Relaxed surfaces of SnBMn3 (Pm-3m)

Miller indices refer to the conventional cell with roughly a = 4.1 Å. A slab's termination, or an adsorbate's site, needn't be the most stable one. Unless it was free, the lattice is the bulk crystal's, which may come from another functional.

A (100) slab (3 B, 9 Mn and 3 Sn atoms, net moment 31.6 μB), relaxed in r2SCAN with the first 5 atoms held:
15
Lattice="4.169 0 0 0 4.169 0 0 0 24.7026" pbc="T T F"
Sn 0 0 11.309
Mn 2.085 2.085 11.309
Mn 2.085 0 13.394
Mn 0 2.085 13.394
B 2.085 2.085 13.394
Sn 0 0 7.102
Mn 2.085 2.085 7.132
Mn 2.085 0 9.2
Mn 0 2.085 9.2
B 2.085 2.085 9.218
Sn 0 0 15.455
Mn 2.085 2.085 15.473
Mn 2.085 0 17.429
Mn 0 2.085 17.429
B 2.085 2.085 17.707

A (110) slab (4 B, 12 Mn and 4 Sn atoms, net moment 42.5 μB), relaxed in r2SCAN:
20
Lattice="4.169 0 0 0 5.8959 0 0 0 26.0718" pbc="T T F"
Mn 2.085 1.643 7.399
B 2.085 5.837 8.491
Sn 0 3.013 8.607
Mn 0 0.016 8.704
Mn 2.085 4.394 10.043
Mn 2.085 1.402 10.157
B 2.085 2.932 11.549
Mn 0 2.919 11.551
Sn 0 5.865 11.588
Mn 2.085 1.463 13.045
Mn 2.085 4.411 13.027
Sn 0 2.917 14.484
Mn 0 5.867 14.521
B 2.085 5.88 14.523
Mn 2.085 4.35 15.915
Mn 2.085 1.446 16.029
Mn 0 2.964 17.368
Sn 0 0.065 17.465
B 2.085 2.889 17.581
Mn 2.085 4.591 18.672

A (111) slab (5 B, 15 Mn and 5 Sn atoms, net moment 52.7 μB), relaxed in r2SCAN with the first 10 atoms held:
25
Lattice="5.8959 0 0 2.9479 5.106 0 0 0 25.1114" pbc="T T F"
B 5.896 3.404 10.75
Sn 0 0 11.954
Mn 2.948 0 11.954
Mn 1.474 2.553 11.954
Mn 4.422 2.553 11.954
B 2.948 1.702 13.157
Mn 1.474 0.851 14.361
Mn 4.422 0.851 14.361
Mn 2.948 3.404 14.361
Sn 5.896 3.404 14.361
Sn 5.896 3.404 6.998
Mn 1.534 0.886 7.14
Mn 4.362 0.886 7.14
Mn 2.948 3.335 7.14
B 0 0 8.257
Mn 5.896 1.696 9.548
Mn 4.417 4.258 9.548
Mn 7.375 4.258 9.548
Sn 2.948 1.702 9.56
B 0 0 15.657
Sn 2.948 1.702 16.788
Mn 5.896 1.767 16.776
Mn 4.478 4.222 16.776
Mn 7.314 4.222 16.776
B 5.896 3.404 17.915

A (310) slab (16 B, 48 Mn and 16 Sn atoms, net moment 169.1 μB), relaxed in r2SCAN:
80
Lattice="8.338 0 0 0 13.1836 0 0 0 24.8269" pbc="T T F"
Mn 2.085 0.608 7.332
Mn 6.254 6.917 7.274
B 2.085 11.781 7.646
B 6.254 11.811 7.768
Sn 0.055 5.323 7.858
Sn 4.114 5.323 7.858
Mn 4.174 11.831 7.982
Mn 8.333 11.831 7.982
Mn 2.085 3.377 8.419
Mn 6.254 3.458 8.445
Mn 6.254 9.953 8.602
Mn 2.085 9.952 8.657
Sn 4.197 1.367 9.001
Sn 8.31 1.367 9.001
B 2.085 7.919 9.012
B 6.254 7.934 9.056
Mn 0.015 7.923 9.154
Mn 4.154 7.923 9.154
Mn 2.085 5.963 9.741
Mn 6.254 12.594 9.719
Mn 2.085 12.461 9.825
Mn 6.254 5.972 9.904
Mn 0.001 3.96 10.442
B 2.085 3.978 10.417
Mn 4.168 3.96 10.442
B 6.254 3.977 10.447
Sn 4.176 10.518 10.491
Sn 8.331 10.518 10.491
Mn 2.085 1.973 11.027
Mn 6.254 1.978 11.042
Mn 2.085 8.54 11.122
Mn 6.254 8.543 11.11
Mn 4.172 0.028 11.689
B 6.254 0 11.729
Mn 8.335 0.028 11.689
B 2.085 0.009 11.751
Sn 0.004 6.6 11.777
Sn 4.165 6.6 11.777
Mn 2.085 4.624 12.394
Mn 6.254 4.605 12.433
Mn 2.085 11.208 12.431
Mn 6.254 11.204 12.396
Sn 4.173 2.629 13.05
Sn 8.334 2.629 13.05
Mn 0.003 9.201 13.138
B 2.085 9.229 13.098
Mn 4.166 9.201 13.138
B 6.254 9.219 13.076
Mn 2.085 0.685 13.717
Mn 6.254 0.688 13.705
Mn 2.085 7.251 13.785
Mn 6.254 7.255 13.8
Sn 0.007 11.894 14.336
Sn 4.162 11.894 14.336
B 2.085 5.251 14.38
Mn 4.17 5.268 14.384
B 6.254 5.25 14.41
Mn 8.337 5.268 14.384
Mn 2.085 3.257 14.923
Mn 6.254 9.952 15.002
Mn 6.254 3.265 15.086
Mn 2.085 9.818 15.108
Mn 4.185 1.305 15.672
Mn 8.323 1.305 15.672
B 2.085 1.294 15.771
B 6.254 1.309 15.815
Sn 0.028 7.862 15.826
Sn 4.141 7.862 15.826
Mn 2.085 12.459 16.225
Mn 6.254 12.46 16.17
Mn 2.085 5.77 16.382
Mn 6.254 5.851 16.408
Mn 0.005 10.582 16.845
Mn 4.164 10.582 16.845
Sn 4.224 3.906 16.969
Sn 8.283 3.906 16.969
B 2.085 10.601 17.058
B 6.254 10.631 17.181
Mn 6.254 8.621 17.495
Mn 2.085 2.312 17.552

A (100) slab (12 B, 36 Mn and 12 Sn atoms, net moment 126.3 μB), relaxed in r2SCAN:
60
Lattice="5.8959 0 0 0 11.7918 0 0 0 26.7871" pbc="T T F"
Mn 2.948 0.155 7.187
Mn 0 2.793 7.187
Sn 2.948 3.023 7.222
Sn 0 11.717 7.222
B 2.948 5.924 9.086
B 0 8.816 9.086
B 0 2.985 9.247
Mn 1.492 4.448 9.228
Mn 4.404 4.448 9.228
Mn 1.456 10.291 9.228
Mn 4.44 10.291 9.228
B 2.948 11.754 9.247
Mn 1.474 1.474 9.292
Mn 4.422 1.474 9.292
Mn 1.474 7.37 9.323
Mn 4.422 7.37 9.323
Sn 0 0.005 11.34
Mn 2.948 0.004 11.345
Mn 0 2.944 11.345
Sn 2.948 2.943 11.34
Sn 0 5.869 11.288
Mn 2.948 5.886 11.285
Mn 0 8.854 11.285
Sn 2.948 8.871 11.288
Mn 1.474 7.37 13.344
Mn 4.422 7.37 13.344
B 2.948 0.001 13.422
Mn 1.474 1.474 13.443
Mn 4.422 1.474 13.443
B 0 2.947 13.422
Mn 1.474 4.422 13.394
Mn 4.422 4.422 13.394
B 2.948 5.897 13.365
B 0 8.843 13.365
Mn 1.474 10.318 13.394
Mn 4.422 10.318 13.394
Sn 0 5.901 15.447
Mn 2.948 5.9 15.442
Mn 0 8.84 15.442
Sn 2.948 8.839 15.447
Mn 0 2.958 15.502
Sn 2.948 2.975 15.499
Sn 0 11.765 15.499
Mn 2.948 11.782 15.502
Mn 1.474 1.474 17.464
Mn 4.422 1.474 17.464
B 2.948 5.859 17.54
Mn 1.474 7.37 17.495
Mn 4.422 7.37 17.495
B 0 8.881 17.54
Mn 1.456 4.395 17.559
Mn 4.44 4.395 17.559
Mn 1.492 10.344 17.559
Mn 4.404 10.344 17.559
B 2.948 0.028 17.701
B 0 2.92 17.701
Sn 0 5.821 19.565
Mn 2.948 6.051 19.601
Mn 0 8.689 19.601
Sn 2.948 8.919 19.565
